Relaxed structures from a DFT study of gaseous La(OH)2; name: dihydroxolanthanum

They can include metastable forms and fragments. An ion may have rearranged or come apart. Learned potentials proposed many of the starting structures.

The neutral form of La(OH)2 (2 H, 1 La and 2 O atoms, doublet), relaxed in ωB97X-D3(BJ):
5
pbc="F F F"
La -0.807 0.883 -0.018
O -1.27 -1.112 -0.667
H -1.252 -2.037 -0.904
O 1.206 1.178 0.671
H 2.124 1.088 0.918

The cation of La(OH)2 (2 H, 1 La and 2 O atoms, charge +1, singlet), relaxed in ωB97X-D3(BJ):
5
pbc="F F F"
La 0.559 -0.927 -0.555
O -1.481 -0.891 -0.108
H -2.37 -0.678 0.183
O 1.524 0.819 0.063
H 1.769 1.677 0.417

The anion of La(OH)2 (2 H, 1 La and 2 O atoms, charge -1, singlet), relaxed in ωB97X-D3(BJ):
5
pbc="F F F"
La 0.273 -0.112 1.17
O -1.077 1.424 0.4
H -1.641 2.043 -0.056
O 1.082 -1.426 -0.377
H 1.362 -1.928 -1.137
